Relaxed structures from a DFT study of these cases:
- rutile TiO2 with 1 La for Ti and 1 interstitial Li in 8 formula units; lowest arrangement found, stress-free
- anatase TiO2 with 1 La for Ti and 1 interstitial Li in 8 formula units; lowest arrangement found, stress-free

They can include metastable forms, forms that only their symmetry keeps from distorting, and reference structures, such as a clean host or a free molecule. Many lattices were held, and may come from another functional. Learned potentials proposed many of the starting structures, and made any amorphous part.

A crystal, started in the rutile structure (1 La, 1 Li, 16 O and 7 Ti atoms), relaxed in PBEsol with the lattice free:
25
Lattice="5.3468 5.4235 0.0803 4.5084 -4.5839 -0.0069 -4.9758 -0.4771 -6.049" pbc="T T T"
O 1.169 -3.184 -5.954
O -1.494 -1.787 -5.979
O 1.763 1.944 -5.963
Ti -0.007 -4.523 -5.907
Li 2.54 0.222 -5.916
O 1.067 -0.761 -4.966
O -1.088 0.774 -4.772
Ti 2.358 -2.308 -4.583
O 3.938 1.188 -4.452
O 1.387 4.265 -4.389
Ti 2.507 2.622 -4.327
O 3.432 -1.341 -3.183
Ti 4.582 0.011 -3.05
La -0.02 -0.37 -2.956
O 1.639 1.788 -3.036
O 1.366 -2.632 -2.937
O 3.548 3.488 -2.946
O 5.749 -0.498 -1.587
O 3.861 1.097 -1.58
Ti 2.718 2.695 -1.502
Ti 2.289 -2.226 -1.355
O 3.625 -3.673 -1.168
O 1.269 -0.611 -1.076
Ti 4.594 0.056 -0.102
O 3.626 3.512 -0.136

A crystal, started in the rutile structure (1 La, 1 Li, 16 O and 7 Ti atoms), relaxed in r2SCAN+rVV10 with the lattice free:
25
Lattice="5.246 5.3446 0.0662 4.5081 -4.6008 -0.0055 -4.917 -0.4195 -6.0751" pbc="T T T"
O 1.188 -3.17 -5.996
O -1.46 -1.752 -6.004
Li 2.522 0.203 -5.972
O 1.692 1.897 -6
Ti 0.031 -4.522 -5.932
O 1.094 -0.762 -4.991
O -1.066 0.808 -4.813
Ti 2.359 -2.307 -4.603
O 3.882 1.142 -4.484
Ti 2.454 2.585 -4.364
O 1.346 4.237 -4.414
O 3.407 -1.352 -3.17
Ti 4.558 0.004 -3.059
O 1.586 1.768 -3.058
O 1.37 -2.696 -2.965
La 0.004 -0.316 -2.983
O 3.5 3.438 -2.98
O 5.729 -0.516 -1.594
O 3.821 1.068 -1.591
Ti 2.687 2.676 -1.513
Ti 2.262 -2.263 -1.365
O 3.601 -3.693 -1.162
O 1.255 -0.638 -1.083
Ti 4.567 0.035 -0.106
O 3.597 3.478 -0.147

A crystal, started in the rutile structure (1 La, 1 Li, 16 O and 7 Ti atoms), relaxed in LDA with the lattice free:
25
Lattice="5.2011 5.2945 0.0797 4.4693 -4.5574 -0.0064 -4.8821 -0.4242 -6.0129" pbc="T T T"
Ti 0.015 -4.479 -5.867
O 1.174 -3.14 -5.931
O -1.461 -1.761 -5.933
Li 2.487 0.193 -5.923
O 1.67 1.871 -5.923
O 1.08 -0.759 -4.94
O -1.069 0.779 -4.758
Ti 2.335 -2.282 -4.557
O 3.839 1.12 -4.418
O 1.332 4.187 -4.36
Ti 2.438 2.554 -4.319
O 3.381 -1.373 -3.116
Ti 4.522 -0.015 -3.014
O 1.575 1.745 -2.999
O 1.324 -2.633 -2.935
La 0.012 -0.316 -2.947
O 3.471 3.413 -2.946
O 5.687 -0.511 -1.569
O 3.788 1.054 -1.57
Ti 2.657 2.643 -1.498
Ti 2.243 -2.234 -1.364
O 3.563 -3.667 -1.151
O 1.249 -0.629 -1.06
Ti 4.521 0.033 -0.096
O 3.569 3.445 -0.128
